HfZr3Zn2 (P4mm)

This crystal was derived from HfZr3Au2 (P4mm; itself a constructed crystal) by replacing Au by Zn.

How was it computed?
Structure relaxed by r2SCAN in a DFT program. Relaxed separately: the hybrid HSE06.

Computing times, on virtual CPUs of a shared AMD EPYC server
Method | k-points | One run
r2SCAN | 12×12×3 | 65 s on 1 CPU
r2SCAN+SOC | 12×12×3 | 3.3 min on 4 CPUs
HSE06 | 10×10×3 | 86 s on 4 CPUs
One run is the wall time to compute the 6-atom cell from scratch, at fixed geometry with those k-points, plus any analysis of its bands, orbitals and charges, which differs between methods.

The plasma energy is the unscreened one, from the bands' slopes on the Fermi surface, which was sampled on a fine grid of its own, and not on the k-mesh. It is not the plasmon's energy, which is shifted by transitions between bands. Among metals that have been measured, Drude fits to optical data mostly come within 10% of such values for simple and noble metals. They are up to about 40% lower for transition metals and their compounds, and lower still for strongly correlated ones. The mean over directions is a root mean square. Spin-orbit coupling can matter with Hf: in tests on metals with 5d elements, it lowered the plasma energy by 5% typically and 17% at most. The product ρλ of resistivity and mean free path follows from the Fermi surface alone, which was sampled on a fine grid of its own, and not on the k-mesh. It assumes one mean free path λ for all electrons, and gives neither ρ nor λ by itself. The smaller it is, the less resistivity a thin film's or wire's surfaces add. As a guide to real films it is rough: among metals that have been measured, fits to resistivity against thickness match it for some, and are larger for most, at times tenfold. The mean over directions is a harmonic one, and can be far from the value in any one direction: here the values in the basal plane and along c differ by a factor of up to 2.1. Spin-orbit coupling can matter with Hf: in tests on W and Pt, it raised ρλ by 10 to 25%. HSE06 tends to make a metal's bands too wide and its moments too large, so a GGA is often nearer to measurement.

Where are the atoms?
The crystal is tetragonal, P4mm (No. 99), with a = 3.273 Å, c = 11.308 Å. Its sites are Zr 1a (0, 0, 0.3141), 1b (1/2, 1/2, 0.5035), 1b (1/2, 1/2, 0.8193); Hf 1a (0, 0, 0.0032); Zn 1a (0, 0, 0.6606), 1b (1/2, 1/2, 0.1557).

What is known of its stability?
At 0 K, the machine-learned potential PET-OMat-S finds no imaginary vibration in a supercell of 24 atoms.

What does the calculation predict?
Property | r2SCAN | HSE06
Formation energy (eV/atom) | −0.203 | −0.197
Volume per atom (Å³) | 20.19 | 20.42
Drude plasma energy (mean over directions), in eV | 3.85 | n/a
Resistivity times mean free path, ρλ (mean over directions), in 10⁻¹⁶ Ω m² | 13.5 | n/a

It has no band gap in r2SCAN. It has none in HSE06 either.